Relaxed structures: Fm-3m Co2FeAl(110) on Pnma CaZrO3(100)

2 cells of Co2FeAl(110) on 1 of CaZrO3(100), with [001] along [001]; the film is strained by +0.2% and −1.3% in the plane and +0.6% along its normal. The learned potential PET-MAD placed the film on the substrate, for up to three pairs of terminations. DFT then relaxed up to 6 Å on each side of the interface, with the rest of the substrate held and the rest of the film rigid, and the same atoms of each slab alone.

The interface (12 Al, 14 Ca, 24 Co, 12 Fe, 42 O and 14 Zr atoms), relaxed in r2SCAN+rVV10:
118
Lattice="5.572 0 0 0 7.9986 0 0 0 44.8" pbc="T T F"
O 3.696 0.136 6.926
O 3.696 3.867 6.92
O 0.54 2.001 7.416
Ca 2.909 6.001 7.599
Zr 5.404 0.099 7.838
Zr 5.404 3.903 7.835
Ca 2.717 2.005 7.876
O 5.246 6 7.879
O 1.7 4.42 8.902
O 1.697 7.573 8.906
O 4.57 0.414 9.602
O 4.569 3.583 9.598
Ca 0.105 6 10.325
O 2.192 2 10.366
Zr 2.747 0.003 10.619
Zr 2.748 3.997 10.62
O 3.389 5.998 10.815
Ca 5.497 2.001 11.01
O 1.116 4.466 11.81
O 1.117 7.531 11.812
O 3.882 0.454 12.376
O 3.882 3.545 12.376
Ca 2.711 5.999 13.225
O 0.597 2 13.288
Zr 0 0 13.527
Zr 0 3.999 13.527
Ca 2.861 2 13.828
O 4.975 5.999 13.765
O 1.69 4.454 14.677
O 1.69 7.544 14.677
O 4.475 0.454 15.259
O 4.475 3.545 15.259
Ca 0.075 5.999 16.108
O 2.189 2 16.171
Zr 2.786 0 16.409
Zr 2.786 3.999 16.409
O 3.383 5.999 16.648
Ca 5.497 2 16.711
O 1.096 4.454 17.56
O 1.096 7.544 17.56
O 3.882 0.454 18.141
O 3.882 3.545 18.141
Ca 2.711 5.999 18.99
O 0.597 2 19.053
Zr 0 0 19.292
Zr 0 3.999 19.292
O 4.975 5.999 19.531
Ca 2.861 2 19.594
O 1.69 4.454 20.443
O 1.69 7.544 20.443
O 4.468 0.462 21.02
O 4.469 3.538 21.02
Ca 0.073 5.999 21.874
O 2.191 2 21.954
Zr 2.801 0.004 22.176
Zr 2.801 3.995 22.176
O 3.372 5.999 22.398
Ca 5.494 1.999 22.473
O 1.07 4.427 23.295
O 1.068 7.573 23.293
O 3.868 0.429 23.93
O 3.867 3.572 23.931
O 0.481 2 24.757
Ca 2.773 5.997 24.752
Zr 0.055 4.038 25.032
Zr 0.055 7.96 25.031
O 5.023 5.999 25.147
Ca 2.704 2 25.266
O 1.843 4.258 25.985
O 1.843 7.735 25.981
Co 0.048 1.975 27.94
Fe 1.457 3.977 27.859
Fe 1.456 7.976 27.857
Al 4.249 0.008 28.022
Al 4.248 3.944 28.019
Co 0.003 5.975 27.973
Co 2.877 1.977 28.114
Co 2.853 5.975 28.051
Al 1.434 1.976 29.985
Fe 4.252 1.976 30.008
Co 0.085 3.977 29.968
Co 2.822 3.975 29.977
Al 1.437 5.975 29.978
Fe 4.235 5.975 29.973
Co 0.085 7.972 29.969
Co 2.822 7.973 29.977
Co 0.067 1.976 32.001
Co 2.847 1.976 31.992
Fe 1.457 3.977 31.989
Al 4.242 3.978 31.976
Co 0.062 5.975 31.99
Co 2.847 5.975 31.989
Fe 1.457 7.973 31.989
Al 4.242 7.972 31.976
Al 1.458 1.976 33.992
Fe 4.244 1.976 33.992
Co 0.065 3.975 33.992
Co 2.851 3.975 33.992
Al 1.458 5.975 33.992
Fe 4.244 5.975 33.992
Co 0.065 7.975 33.992
Co 2.851 7.975 33.992
Co 0.065 1.976 35.999
Co 2.851 1.976 35.999
Fe 1.458 3.975 35.999
Al 4.244 3.975 35.999
Co 0.065 5.975 35.999
Co 2.851 5.975 35.999
Fe 1.458 7.975 35.999
Al 4.244 7.975 35.999
Al 1.458 1.976 38.006
Fe 4.244 1.976 38.006
Co 0.065 3.975 38.006
Co 2.851 3.975 38.006
Al 1.458 5.975 38.006
Fe 4.244 5.975 38.006
Co 0.065 7.975 38.006
Co 2.851 7.975 38.006

The strained slab of Fm-3m Co2FeAl(110) alone (12 Al, 24 Co and 12 Fe atoms), relaxed in r2SCAN+rVV10:
48
Lattice="5.572 0 0 0 7.9986 0 0 0 23.04" pbc="T T F"
Al 4.397 3.973 6.447
Al 4.397 7.972 6.447
Co 0.22 1.973 6.516
Co 3.001 1.973 6.516
Co 0.22 5.972 6.516
Co 3.001 5.972 6.516
Fe 1.611 3.973 6.587
Fe 1.611 7.972 6.587
Al 1.611 1.973 8.529
Fe 4.397 1.973 8.495
Co 0.213 3.973 8.505
Co 3.008 3.973 8.505
Al 1.611 5.972 8.529
Fe 4.397 5.972 8.495
Co 0.213 7.972 8.505
Co 3.008 7.972 8.505
Co 0.214 1.973 10.516
Co 3.007 1.973 10.516
Fe 1.611 3.973 10.521
Al 4.397 3.973 10.524
Co 0.214 5.972 10.516
Co 3.007 5.972 10.516
Fe 1.611 7.972 10.521
Al 4.397 7.972 10.524
Al 1.611 1.973 12.524
Fe 4.397 1.973 12.524
Co 0.218 3.973 12.524
Co 3.004 3.973 12.524
Al 1.611 5.972 12.524
Fe 4.397 5.972 12.524
Co 0.218 7.972 12.524
Co 3.004 7.972 12.524
Co 0.218 1.973 14.53
Co 3.004 1.973 14.53
Fe 1.611 3.973 14.53
Al 4.397 3.973 14.53
Co 0.218 5.972 14.53
Co 3.004 5.972 14.53
Fe 1.611 7.972 14.53
Al 4.397 7.972 14.53
Al 1.611 1.973 16.537
Fe 4.397 1.973 16.537
Co 0.218 3.973 16.537
Co 3.004 3.973 16.537
Al 1.611 5.972 16.537
Fe 4.397 5.972 16.537
Co 0.218 7.972 16.537
Co 3.004 7.972 16.537
